Relaxed structures from a DFT study of interstitial Mg in Al7BN8 (Cm)

They can include metastable forms and reference structures, such as a clean host or a free molecule. Learned potentials proposed many of the starting structures, and made any amorphous part.

A periodic cell (Al42B6MgN48, charge +1, net moment 1 μB), relaxed in HSE06:
97
Lattice="9.7657 0 0.0055 4.8829 -9.1373 0.0027 -0.0177 0 -10.5579" pbc="T T T"
N 8.072 -9.128 -10.482
Al 9.941 -9.132 -10.49
Al 5.051 -6.106 -10.532
N 12.946 -6.106 -10.534
N 8.072 -3.083 -10.482
Al 9.941 -3.079 -10.49
Al 4.874 -3.037 -10.521
Al 9.758 -0.037 -10.518
N 5.514 -7.664 -9.644
Al 7.352 -7.662 -9.637
Al 12.384 -7.624 -9.634
Al 2.617 -4.587 -9.64
N 5.515 -4.547 -9.644
Al 7.352 -4.55 -9.637
Al 7.398 -1.586 -9.59
Al 2.516 -1.488 -9.592
N 5.507 -1.537 -9.58
N 10.391 -1.537 -9.578
N 10.382 -7.431 -9.497
N 10.382 -4.78 -9.497
B 10.772 -6.106 -8.688
N 12.97 -7.882 -7.93
N 3.204 -4.329 -7.936
N 7.793 -7.761 -7.769
Al 9.619 -7.794 -7.756
Al 5.033 -7.7 -7.847
Al 5.034 -4.511 -7.848
N 7.792 -4.449 -7.767
Al 9.618 -4.418 -7.755
Al 4.945 -1.547 -7.802
Al 9.828 -1.528 -7.8
N 7.919 -1.75 -7.742
N 3.036 -1.324 -7.743
N 10.29 -6.106 -7.217
Mg 12.497 -6.106 -7.004
Al 2.521 -2.967 -6.951
N 5.438 -6.106 -6.949
Al 7.306 -6.106 -6.932
N 5.733 -3.022 -6.939
B 7.313 -3.031 -6.946
N 10.43 -3.041 -6.944
N 0.85 -0.052 -6.943
Al 7.404 -0.107 -6.948
B 2.43 -0.044 -6.948
N 5.548 -0.033 -6.947
N 7.889 -3.061 -5.36
N 3.006 -0.014 -5.363
Al 9.887 -6.106 -5.261
N 8.013 -6.106 -5.235
Al 5.02 -3.056 -5.198
N 3.141 -3.048 -5.212
Al 9.781 -3.035 -5.219
Al 0.137 -0.018 -5.201
Al 4.898 -0.038 -5.221
N 8.024 -0.026 -5.209
Al 4.915 -6.106 -5.143
N 12.839 -6.105 -5
N 10.392 -7.644 -4.361
N 10.392 -4.567 -4.361
Al 12.29 -7.689 -4.259
N 5.545 -7.631 -4.298
Al 7.406 -7.608 -4.328
N 5.544 -4.58 -4.298
Al 7.405 -4.603 -4.328
Al 2.524 -4.522 -4.264
Al 2.517 -1.558 -4.315
N 10.402 -1.563 -4.292
N 5.519 -1.511 -4.294
Al 7.4 -1.516 -4.312
Al 9.863 -7.621 -2.58
Al 9.863 -4.591 -2.58
Al 4.983 -7.662 -2.533
N 7.952 -7.49 -2.481
N 7.951 -4.721 -2.481
Al 4.983 -4.549 -2.533
N 3.067 -1.654 -2.476
Al 4.983 -1.542 -2.522
Al 9.866 -1.532 -2.52
N 7.95 -1.421 -2.473
N 12.826 -7.81 -2.433
N 3.061 -4.401 -2.438
N 10.614 -9.124 -1.682
N 5.736 -6.105 -1.733
B 7.341 -6.106 -1.733
N 10.469 -6.105 -1.721
Al 12.319 -6.106 -1.69
B 2.5 -3.054 -1.677
Al 7.425 -3.063 -1.659
N 10.614 -3.087 -1.682
N 5.585 -3.045 -1.657
N 0.702 -0.029 -1.66
Al 2.542 -0.011 -1.662
B 7.383 -0.02 -1.674
N 7.841 -6.106 -0.107
Al 9.667 -6.106 -0.118
N 2.979 -3.027 -0.117
N 7.863 -0.047 -0.114

A periodic cell (Al42B6MgN48), relaxed in HSE06:
97
Lattice="9.7657 0 0.0055 4.8829 -9.1373 0.0027 -0.0177 0 -10.5579" pbc="T T T"
Al 9.942 -9.127 -10.482
Al 5.087 -6.106 -10.542
Al 4.85 -3.057 -10.51
N 8.065 -3.062 -10.485
Al 9.943 -3.084 -10.483
N 3.182 -0.012 -10.488
Al 9.734 -0.017 -10.507
N 5.54 -7.662 -9.645
Al 7.372 -7.671 -9.639
Al 12.348 -7.519 -9.577
Al 2.58 -4.692 -9.583
N 5.54 -4.55 -9.645
Al 7.372 -4.54 -9.638
Al 7.39 -1.563 -9.594
Al 2.507 -1.51 -9.596
N 5.496 -1.547 -9.582
N 10.38 -1.526 -9.579
N 10.318 -7.462 -9.514
N 10.319 -4.749 -9.516
B 10.893 -6.107 -8.689
N 13.021 -7.932 -7.922
N 3.256 -4.277 -7.93
N 7.791 -7.768 -7.76
Al 9.62 -7.774 -7.768
Al 5.062 -7.709 -7.849
Al 5.062 -4.503 -7.849
N 7.791 -4.443 -7.759
Al 9.621 -4.438 -7.769
Al 4.941 -1.546 -7.803
Al 9.824 -1.529 -7.802
N 7.917 -1.757 -7.74
N 3.033 -1.317 -7.741
N 10.267 -6.106 -7.2
Mg 12.497 -6.105 -7.071
N 5.455 -6.106 -6.951
Al 2.523 -2.958 -6.951
N 5.546 -0.026 -6.951
Al 7.321 -6.106 -6.93
N 5.743 -3.013 -6.93
B 7.317 -3.03 -6.947
N 10.429 -3.047 -6.949
N 0.86 -0.062 -6.934
Al 7.407 -0.116 -6.948
B 2.434 -0.045 -6.949
N 7.892 -3.06 -5.351
N 3.009 -0.014 -5.354
Al 9.893 -6.106 -5.278
Al 4.911 -6.106 -5.157
N 8.011 -6.106 -5.225
Al 5.017 -3.053 -5.199
N 3.138 -3.04 -5.208
Al 9.783 -3.04 -5.221
Al 0.133 -0.021 -5.202
Al 4.9 -0.034 -5.223
N 8.021 -0.034 -5.205
N 12.835 -6.106 -5.031
N 10.392 -7.641 -4.359
N 10.391 -4.57 -4.359
Al 12.288 -7.684 -4.274
N 5.542 -7.631 -4.302
Al 7.406 -7.609 -4.325
N 5.541 -4.58 -4.302
Al 7.405 -4.602 -4.324
Al 2.522 -4.527 -4.28
Al 2.516 -1.556 -4.306
N 10.4 -1.563 -4.288
N 5.517 -1.51 -4.291
Al 7.399 -1.518 -4.303
Al 9.864 -7.62 -2.575
Al 9.863 -4.592 -2.575
N 12.818 -7.809 -2.451
Al 4.975 -7.66 -2.536
N 7.952 -7.496 -2.481
N 7.951 -4.716 -2.481
Al 4.975 -4.552 -2.535
N 3.053 -4.402 -2.456
N 3.061 -1.653 -2.47
Al 4.976 -1.541 -2.515
Al 9.859 -1.533 -2.513
N 7.944 -1.421 -2.467
N 10.608 -9.125 -1.683
N 5.749 -6.105 -1.75
B 7.343 -6.106 -1.735
N 10.466 -6.105 -1.711
Al 12.321 -6.106 -1.701
B 2.49 -3.07 -1.663
Al 7.415 -3.061 -1.653
N 10.607 -3.085 -1.684
N 5.572 -3.049 -1.654
N 0.69 -0.024 -1.657
Al 2.533 -0.014 -1.655
B 7.373 -0.004 -1.659
N 7.836 -6.106 -0.118
Al 9.662 -6.106 -0.096
N 2.958 -3.066 -0.105
N 7.843 -0.008 -0.102
N 3.263 -6.106 -0.043

A periodic cell (Al42B6MgN48, charge -1, net moment 1 μB), relaxed in HSE06:
97
Lattice="9.7657 0 0.0055 4.8829 -9.1373 0.0027 -0.0177 0 -10.5579" pbc="T T T"
Al 9.93 -9.119 -10.482
Al 5.073 -6.115 -10.54
Al 4.871 -3.056 -10.527
N 8.068 -3.064 -10.529
Al 9.943 -3.084 -10.489
N 3.17 -0.019 -10.482
Al 9.731 -0.024 -10.513
N 5.537 -4.553 -9.654
Al 7.372 -4.542 -9.67
N 5.531 -7.669 -9.637
Al 7.365 -7.68 -9.627
Al 12.343 -7.513 -9.562
Al 2.58 -4.683 -9.581
Al 7.391 -1.564 -9.626
Al 2.509 -1.518 -9.592
N 5.496 -1.543 -9.592
N 10.383 -1.532 -9.576
N 10.31 -7.457 -9.512
N 10.322 -4.746 -9.512
B 10.884 -6.101 -8.688
N 13.016 -7.919 -7.9
Al 5.059 -4.504 -7.858
N 3.249 -4.28 -7.923
Al 9.621 -7.772 -7.766
Al 5.057 -7.707 -7.841
N 7.788 -4.45 -7.796
Al 9.616 -4.429 -7.763
N 7.916 -1.748 -7.778
Al 4.942 -1.544 -7.813
Al 9.824 -1.535 -7.798
N 7.791 -7.771 -7.749
N 3.034 -1.32 -7.738
N 10.259 -6.102 -7.198
Mg 12.485 -6.101 -7.06
N 5.46 -6.102 -6.953
N 5.733 -3.012 -6.952
B 7.317 -3.028 -6.977
N 5.549 -0.027 -6.954
Al 7.326 -6.094 -6.927
Al 2.518 -2.959 -6.939
N 10.424 -3.046 -6.928
N 0.86 -0.061 -6.934
Al 7.412 -0.126 -6.943
B 2.438 -0.042 -6.942
N 7.87 -3.062 -5.461
N 3.019 -0.011 -5.355
Al 9.889 -6.107 -5.272
Al 4.925 -6.101 -5.153
N 8.01 -6.091 -5.217
Al 5.034 -3.054 -5.203
N 3.15 -3.042 -5.203
Al 9.751 -3.041 -5.179
N 8.022 -0.053 -5.195
Al 0.135 -0.021 -5.2
Al 4.912 -0.039 -5.22
N 12.849 -6.109 -5.029
N 10.394 -7.643 -4.359
N 10.41 -4.585 -4.369
Al 12.293 -7.69 -4.268
N 5.544 -7.632 -4.302
Al 7.408 -7.604 -4.32
N 5.558 -4.578 -4.304
Al 7.438 -4.554 -4.295
Al 2.531 -4.531 -4.272
Al 2.526 -1.557 -4.299
Al 7.434 -1.567 -4.27
N 5.534 -1.514 -4.293
N 10.42 -1.548 -4.295
Al 9.856 -7.604 -2.572
Al 9.808 -4.542 -2.595
Al 4.964 -7.677 -2.533
N 7.946 -7.537 -2.478
Al 4.998 -4.56 -2.534
N 3.075 -4.399 -2.452
N 3.081 -1.663 -2.464
Al 9.808 -1.577 -2.532
Al 5 -1.535 -2.515
N 12.812 -7.769 -2.444
N 7.911 -4.842 -2.43
N 7.901 -1.29 -2.406
N 10.589 -9.1 -1.674
N 5.729 -6.135 -1.738
B 7.332 -6.147 -1.725
N 10.452 -6.075 -1.722
Al 12.309 -6.081 -1.698
B 2.507 -3.067 -1.66
Al 7.463 -3.06 -1.747
N 10.643 -3.085 -1.668
N 5.6 -3.05 -1.666
N 0.677 -0.053 -1.665
Al 2.522 -0.039 -1.656
B 12.252 -9.11 -1.648
N 12.722 -9.118 -0.075
N 7.83 -6.133 -0.097
Al 9.656 -6.098 -0.104
N 2.983 -3.064 -0.097
N 13.016 -6.099 -0.029

A periodic cell (Al42B6MgN48, charge -2), relaxed in HSE06:
97
Lattice="9.7657 0 0.0055 4.8829 -9.1373 0.0027 -0.0177 0 -10.5579" pbc="T T T"
N 8.057 -9.125 -10.5
Al 9.949 -9.135 -10.506
Al 14.612 -9.123 -10.453
N 12.916 -6.163 -10.477
Al 5.027 -6.11 -10.492
Al 9.819 -6.126 -10.512
N 8.017 -3.011 -10.504
Al 4.949 -3.041 -10.448
N 3.104 -3.06 -10.329
N 10.406 -4.586 -9.658
N 10.435 -1.534 -9.673
N 5.564 -7.627 -9.6
Al 7.429 -7.64 -9.592
N 10.441 -7.599 -9.592
Al 2.543 -4.648 -9.568
N 5.555 -4.579 -9.601
Al 7.421 -4.536 -9.616
Al 2.549 -1.478 -9.567
N 5.581 -1.519 -9.605
Al 7.482 -1.419 -9.55
Al 12.364 -7.726 -9.522
Al 9.859 -4.536 -7.869
Al 9.768 -1.456 -7.909
N 7.99 -7.75 -7.759
Al 4.888 -7.686 -7.848
Al 9.918 -7.612 -7.813
Al 4.966 -4.634 -7.831
N 7.952 -4.519 -7.776
Al 5.032 -1.51 -7.834
N 12.77 -7.277 -7.654
N 3.052 -4.677 -7.743
N 7.898 -1.881 -7.687
N 3.101 -1.341 -7.749
Al 7.512 -0.003 -7.156
N 10.512 -9.132 -6.973
N 5.562 -6.152 -6.965
Al 7.407 -6.144 -6.953
N 10.586 -6.02 -6.964
N 5.728 -3.106 -7.029
B 7.336 -3.135 -7.013
Al 2.545 -3.005 -7
N 10.454 -3.002 -7.026
N 0.909 -0.031 -6.972
B 2.525 -0.014 -6.963
B 12.261 -6.014 -6.932
N 12.729 -6.033 -5.352
N 7.837 -3.106 -5.376
Al 9.662 -3.039 -5.408
N 3.004 -0.009 -5.394
Al 4.872 -6.109 -5.261
Al 5.09 -3.068 -5.281
N 3.251 -3.039 -5.325
Al 0.199 -0.028 -5.251
Al 4.911 0.001 -5.287
N 8.095 -0.009 -5.314
N 8.07 -6.107 -5.213
Al 9.946 -6.055 -5.223
Al 7.399 -1.488 -4.45
Al 12.303 -7.646 -4.403
N 5.551 -4.619 -4.369
Al 7.386 -4.633 -4.353
N 5.561 -1.5 -4.408
N 5.53 -7.619 -4.322
Al 7.42 -7.608 -4.33
N 10.406 -7.62 -4.344
Al 2.6 -4.448 -4.288
N 10.355 -1.688 -4.253
Al 2.606 -1.62 -4.321
N 10.332 -4.399 -4.249
B 10.905 -3.04 -3.426
N 3.274 -1.228 -2.661
N 12.826 -7.821 -2.561
Al 9.854 -7.623 -2.563
N 3.274 -4.855 -2.623
Al 5.081 -4.649 -2.572
Al 5.087 -1.449 -2.611
N 7.813 -1.406 -2.584
Al 4.967 -7.621 -2.545
N 7.946 -7.403 -2.476
N 7.819 -4.716 -2.478
Al 9.649 -4.713 -2.501
Al 9.636 -1.366 -2.504
N 10.28 -3.041 -1.936
B 12.229 -9.107 -1.76
Mg 2.738 -3.041 -1.795
N 5.568 -9.126 -1.667
N 10.637 -9.092 -1.718
Al 7.428 -9.041 -1.67
Al 12.329 -6.222 -1.672
N 5.771 -6.144 -1.671
B 7.353 -6.121 -1.675
N 10.464 -6.11 -1.695
N 5.494 -3.041 -1.695
Al 7.36 -3.022 -1.663
N 7.888 -0.011 -0.309
N 7.938 -6.089 -0.093
Al 9.909 -3.046 -0.006

A periodic cell (Al42B6MgN48, charge -4), relaxed in HSE06:
97
Lattice="9.7657 0 0.0055 4.8829 -9.1373 0.0027 -0.0177 0 -10.5579" pbc="T T T"
N 8.069 -9.071 -10.473
Al 9.957 -9.127 -10.504
N 12.955 -6.165 -10.473
Al 5.078 -6.111 -10.507
N 8.016 -3.053 -10.477
Al 9.886 -3.051 -10.548
Al 4.857 -9.11 -10.43
Al 9.742 -6.128 -10.434
Al 4.983 -3.051 -10.437
N 3.137 -3.05 -10.317
N 10.452 -4.568 -9.676
N 10.452 -1.536 -9.677
N 5.613 -7.614 -9.607
N 10.495 -7.622 -9.605
Al 2.568 -4.647 -9.562
N 5.591 -4.585 -9.602
Al 2.569 -1.453 -9.561
N 5.589 -1.515 -9.602
Al 7.491 -1.429 -9.55
Al 12.397 -7.738 -9.515
Al 7.513 -7.494 -9.515
Al 7.493 -4.681 -9.546
Al 4.931 -7.689 -7.862
Al 9.815 -7.553 -7.857
Al 9.773 -4.613 -7.905
Al 9.77 -1.48 -7.907
Al 5.012 -4.622 -7.832
Al 5.014 -1.482 -7.831
N 3.086 -4.693 -7.736
N 7.892 -4.314 -7.658
N 7.885 -1.782 -7.662
N 3.091 -1.409 -7.736
N 7.927 -7.956 -7.643
N 12.807 -7.282 -7.641
Al 12.368 -9.096 -7.132
Al 7.484 -6.141 -7.14
N 10.487 -9.088 -6.983
N 5.603 -6.151 -6.987
N 5.703 -3.053 -7.014
Al 2.527 -3.049 -6.997
B 7.331 -3.049 -6.986
N 10.435 -3.047 -7.042
N 10.633 -6.02 -6.947
B 12.276 -6.02 -6.928
N 0.873 -0.081 -6.95
B 2.512 -0.08 -6.93
Al 9.652 -3.049 -5.419
Al 9.779 -9.126 -5.292
N 12.952 -9.133 -5.285
Al 4.896 -6.112 -5.295
N 8.067 -6.104 -5.29
N 12.755 -6.035 -5.34
N 3.226 -3.051 -5.308
Al 5.065 -3.051 -5.281
N 7.83 -3.048 -5.337
N 2.99 -0.065 -5.344
Al 9.934 -6.058 -5.24
Al 0.171 -0.043 -5.244
Al 7.416 -7.608 -4.396
Al 12.299 -7.628 -4.393
N 5.54 -4.612 -4.394
Al 7.382 -4.627 -4.421
N 5.54 -1.489 -4.393
Al 7.382 -1.472 -4.418
N 5.523 -7.626 -4.344
N 10.405 -7.611 -4.342
Al 2.591 -4.463 -4.281
Al 2.592 -1.638 -4.281
N 10.337 -4.405 -4.245
N 10.337 -1.696 -4.242
B 10.884 -3.048 -3.42
N 12.825 -7.817 -2.559
Al 4.966 -7.626 -2.562
Al 9.848 -7.613 -2.56
N 7.94 -7.421 -2.563
N 3.26 -4.849 -2.611
N 7.812 -4.694 -2.568
Al 5.072 -4.646 -2.594
Al 5.072 -1.455 -2.593
N 7.81 -1.403 -2.564
N 3.26 -1.249 -2.611
Al 9.636 -4.733 -2.489
Al 9.635 -1.367 -2.485
N 10.265 -3.05 -1.928
B 12.233 -9.121 -1.763
B 7.353 -6.117 -1.769
Mg 2.716 -3.049 -1.767
N 5.573 -9.12 -1.665
N 10.634 -9.095 -1.723
N 5.752 -6.143 -1.728
N 10.458 -6.117 -1.666
N 5.506 -3.051 -1.697
Al 7.373 -3.051 -1.65
Al 7.437 -9.013 -1.649
Al 12.321 -6.224 -1.649
N 7.904 -6.075 -0.333
N 7.9 -0.025 -0.325

A periodic cell (Al42B6MgN48, charge -3, net moment 1 μB), relaxed in HSE06:
97
Lattice="9.7657 0 0.0055 4.8829 -9.1373 0.0027 -0.0177 0 -10.5579" pbc="T T T"
Al 4.884 -9.126 -10.553
Al 5.032 -6.123 -10.55
N 8.008 -9.127 -10.502
Al 9.715 -6.128 -10.531
N 12.907 -6.102 -10.539
Al 9.847 -3.052 -10.542
Al 4.998 -0.016 -10.517
N 10.352 -4.6 -9.666
Al 12.213 -4.615 -9.688
Al 7.39 -1.569 -9.715
N 10.402 -1.506 -9.669
N 5.503 -7.651 -9.596
Al 7.423 -7.59 -9.558
N 10.393 -7.619 -9.621
Al 12.269 -7.584 -9.629
Al 7.43 -4.656 -9.606
N 5.504 -4.584 -9.642
N 5.498 -1.574 -9.616
Al 2.506 -1.499 -9.65
Al 4.772 -4.648 -7.951
Al 9.799 -7.647 -7.863
N 2.927 -4.787 -7.853
Al 9.79 -4.626 -7.886
N 7.961 -4.02 -7.861
Al 10.018 -1.511 -7.874
N 8.072 -1.439 -7.92
Al 4.983 -7.597 -7.818
N 12.822 -7.48 -7.785
N 2.952 -1.472 -7.781
Al 4.87 -1.544 -7.846
N 7.913 -8.073 -7.695
Al 7.55 -6.327 -7.267
B 7.977 -2.712 -7.195
N 10.586 -6.138 -7.005
B 12.201 -6.124 -7.029
N 5.618 -6.034 -6.99
N 5.16 -3.124 -6.982
N 10.455 -3.087 -6.99
N 0.82 -0.009 -6.958
N 5.56 -0.044 -6.996
Al 12.285 -9.095 -6.936
Al 2.551 -3.136 -6.946
B 2.462 -0.123 -6.946
Mg 6.665 -4.294 -6.307
N 7.961 -2.816 -5.718
N 12.733 -6.093 -5.509
N 7.979 -5.966 -5.356
N 3 -0.051 -5.352
Al 9.872 -6.085 -5.271
Al 4.909 -0.013 -5.261
N 12.872 -9.136 -5.19
Al 4.849 -6.079 -5.205
Al 4.815 -2.978 -5.175
Al 9.794 -3.04 -5.232
Al 0.092 -0.004 -5.228
N 2.988 -3.078 -5.139
N 5.525 -7.597 -4.377
N 10.37 -7.624 -4.356
Al 7.399 -7.541 -4.414
N 5.618 -4.508 -4.432
Al 12.276 -7.606 -4.32
Al 2.495 -4.636 -4.28
N 10.367 -4.583 -4.327
Al 7.44 -1.625 -4.262
Al 2.453 -1.546 -4.279
N 5.499 -1.501 -4.328
N 10.36 -1.524 -4.312
Al 7.574 -4.399 -4.068
Al 4.918 -7.6 -2.602
N 7.941 -7.556 -2.571
Al 9.849 -7.604 -2.562
Al 4.946 -4.617 -2.627
N 12.771 -7.779 -2.457
Al 9.826 -4.575 -2.532
N 3.049 -1.642 -2.463
Al 4.982 -1.541 -2.544
Al 9.767 -1.518 -2.545
N 7.939 -4.93 -2.363
N 3.02 -4.335 -2.434
N 7.885 -1.232 -2.39
Al 7.439 -3.065 -1.853
N 5.542 -9.121 -1.718
Al 7.385 -9.129 -1.683
N 10.569 -9.131 -1.697
B 12.243 -9.103 -1.676
B 7.382 -6.184 -1.7
N 5.713 -6.132 -1.74
N 10.457 -6.099 -1.688
Al 12.307 -6.076 -1.734
N 5.563 -3.09 -1.743
B 2.474 -3.018 -1.692
N 10.6 -3.027 -1.708
N 7.855 -6.195 -0.221
N 12.765 -9.115 -0.078
N 3.018 -3.045 -0.088
Al 4.935 -3.085 -0.014
N 8 -3.088 -0.035

A periodic cell (Al42B6MgN48, charge +2), relaxed in DD-RSH-CAM:
97
Lattice="9.7657 0 0.0055 4.8829 -9.1373 0.0027 -0.0177 0 -10.5579" pbc="T T T"
Al 9.859 -9.127 -10.535
N 12.916 -6.151 -10.526
Al 5.018 -6.146 -10.516
Al 9.746 -0.053 -10.501
N 3.114 -0.018 -10.534
N 8.06 -3.041 -10.411
Al 2.604 -1.623 -9.831
Al 7.386 -4.67 -9.694
Al 2.562 -4.649 -9.675
N 10.465 -4.602 -9.664
N 5.373 -1.571 -9.66
Al 7.202 -1.513 -9.66
N 5.5 -7.688 -9.591
Al 7.37 -7.685 -9.613
N 10.348 -7.6 -9.592
Al 12.247 -7.604 -9.61
N 5.507 -4.58 -9.61
N 10.419 -1.568 -9.58
Mg 8.899 -2.886 -8.39
N 8.2 -4.79 -8.033
N 2.993 -1.826 -8.011
Al 10.072 -4.845 -7.875
Al 4.857 -1.558 -7.867
Al 9.828 -7.683 -7.811
Al 4.952 -7.585 -7.833
N 12.821 -7.557 -7.759
N 3.056 -4.869 -7.792
Al 4.976 -4.618 -7.833
Al 1.164 -1.425 -7.799
N 7.92 -7.762 -7.69
N 7.593 -1.661 -7.728
N 10.444 -3.104 -7.05
N 5.587 -6.09 -6.964
Al 7.432 -6.043 -6.973
Al 2.567 -3.305 -6.963
N 5.462 -0.058 -6.967
Al 12.205 -9.134 -6.932
N 5.822 -8.998 -6.882
N 10.681 -6.245 -6.93
B 12.281 -6.221 -6.945
N 5.604 -3.045 -6.92
B 7.281 -8.665 -6.678
B 7.037 -2.654 -6.733
N 12.78 -6.119 -5.369
N 7.784 -2.969 -5.409
N 7.865 -9.049 -5.339
Al 9.73 -3.033 -5.323
Al 4.963 -9.121 -5.194
Al 9.765 -9.124 -5.23
Al 4.903 -6.095 -5.243
N 8.016 -6.056 -5.227
Al 9.893 -6.114 -5.216
N 3.094 -3.058 -5.24
Al 4.946 -3.055 -5.158
N 7.984 0.001 -5.222
Al 2.478 -4.564 -4.353
N 10.355 -4.532 -4.387
Al 2.467 -1.553 -4.362
N 10.357 -1.551 -4.378
N 5.49 -7.59 -4.303
N 10.388 -7.641 -4.315
Al 12.265 -7.644 -4.319
Al 7.364 -7.51 -4.278
N 5.498 -4.597 -4.324
Al 7.362 -4.572 -4.338
N 5.465 -1.493 -4.316
Al 7.344 -1.45 -4.279
Al 4.983 -4.589 -2.55
Al 9.839 -4.607 -2.6
Al 9.845 -1.523 -2.583
N 12.804 -7.777 -2.478
Al 4.95 -7.652 -2.528
Al 9.852 -7.616 -2.547
N 7.93 -7.494 -2.489
N 7.935 -4.69 -2.495
N 3.054 -4.477 -2.541
N 3.042 -1.666 -2.531
Al 4.958 -1.549 -2.537
N 7.93 -1.405 -2.467
B 2.497 -3.111 -1.783
N 10.618 -3.069 -1.797
N 5.723 -6.122 -1.706
B 7.351 -6.147 -1.694
N 10.442 -6.097 -1.706
Al 12.279 -6.117 -1.686
N 5.587 -3.068 -1.7
N 0.657 -0.037 -1.676
Al 2.494 -0.011 -1.704
N 5.715 -0.01 -1.707
B 7.341 -0.002 -1.69
Al 7.423 -3.058 -1.648
N 7.877 -6.159 -0.164
N 3.017 -3.143 -0.242
Al 10.03 -3.087 -0.07
N 7.853 -0.023 -0.075
Al 9.777 -6.108 0.004
Al 4.902 -3.11 -0.017

A periodic cell (Al42B6MgN48, charge +1, net moment 1 μB), relaxed in DD-RSH-CAM:
97
Lattice="9.7657 0 0.0055 4.8829 -9.1373 0.0027 -0.0177 0 -10.5579" pbc="T T T"
N 8.068 -9.129 -10.483
Al 5.052 -6.106 -10.531
N 12.947 -6.106 -10.53
N 8.068 -3.082 -10.483
Al 9.935 -3.075 -10.492
Al 4.878 -3.038 -10.522
Al 5.052 0.001 -10.495
Al 9.762 -0.036 -10.52
N 5.516 -7.664 -9.644
Al 7.352 -7.662 -9.638
Al 12.386 -7.625 -9.631
Al 2.619 -4.586 -9.637
N 5.517 -4.548 -9.644
Al 7.352 -4.549 -9.637
Al 7.397 -1.585 -9.591
Al 2.514 -1.489 -9.594
N 5.507 -1.536 -9.581
N 10.391 -1.538 -9.579
N 10.382 -7.429 -9.494
N 10.382 -4.783 -9.495
B 10.767 -6.106 -8.685
N 12.974 -7.881 -7.93
N 3.208 -4.329 -7.936
N 7.796 -7.761 -7.77
Al 9.617 -7.793 -7.756
Al 5.034 -7.701 -7.848
Al 5.034 -4.511 -7.848
N 7.795 -4.448 -7.768
Al 9.617 -4.419 -7.755
Al 4.947 -1.544 -7.802
Al 9.83 -1.531 -7.8
N 7.919 -1.746 -7.743
N 3.035 -1.328 -7.745
N 10.281 -6.106 -7.219
Mg 12.496 -6.106 -7.003
Al 2.522 -2.969 -6.952
N 5.442 -6.106 -6.95
Al 7.307 -6.106 -6.933
N 5.732 -3.022 -6.94
B 7.313 -3.027 -6.946
N 10.43 -3.043 -6.946
N 0.849 -0.053 -6.944
Al 7.405 -0.104 -6.95
B 2.429 -0.047 -6.948
N 5.547 -0.031 -6.948
N 7.891 -3.059 -5.358
N 3.008 -0.015 -5.361
Al 9.879 -6.106 -5.254
N 8.009 -6.106 -5.234
N 3.14 -3.05 -5.212
Al 5.02 -3.055 -5.199
Al 9.783 -3.037 -5.22
Al 0.137 -0.019 -5.202
Al 4.9 -0.037 -5.222
N 8.024 -0.024 -5.21
Al 4.918 -6.106 -5.143
N 12.845 -6.105 -4.998
N 10.392 -7.643 -4.359
N 10.392 -4.569 -4.359
Al 12.291 -7.685 -4.259
N 5.544 -7.633 -4.299
Al 7.403 -7.609 -4.33
N 5.543 -4.579 -4.298
Al 7.402 -4.602 -4.33
Al 2.525 -4.525 -4.264
Al 2.516 -1.561 -4.317
N 10.402 -1.563 -4.293
N 5.519 -1.511 -4.296
Al 7.399 -1.513 -4.314
Al 9.863 -7.62 -2.578
Al 9.863 -4.592 -2.578
Al 4.984 -7.663 -2.534
N 7.952 -7.493 -2.484
N 7.951 -4.718 -2.484
Al 4.984 -4.549 -2.533
N 3.067 -1.652 -2.478
Al 4.984 -1.543 -2.525
Al 9.867 -1.532 -2.522
N 7.951 -1.422 -2.475
N 12.826 -7.807 -2.433
N 3.061 -4.404 -2.438
N 10.613 -9.124 -1.68
N 5.735 -6.106 -1.731
B 7.34 -6.105 -1.733
N 10.467 -6.106 -1.718
Al 12.317 -6.105 -1.683
B 2.5 -3.057 -1.675
Al 7.423 -3.062 -1.659
N 10.612 -3.087 -1.681
N 5.585 -3.044 -1.659
N 0.702 -0.029 -1.662
Al 2.541 -0.011 -1.662
B 7.384 -0.017 -1.672
N 7.845 -6.106 -0.105
Al 9.668 -6.106 -0.115
N 2.984 -3.029 -0.115
N 7.868 -0.045 -0.112
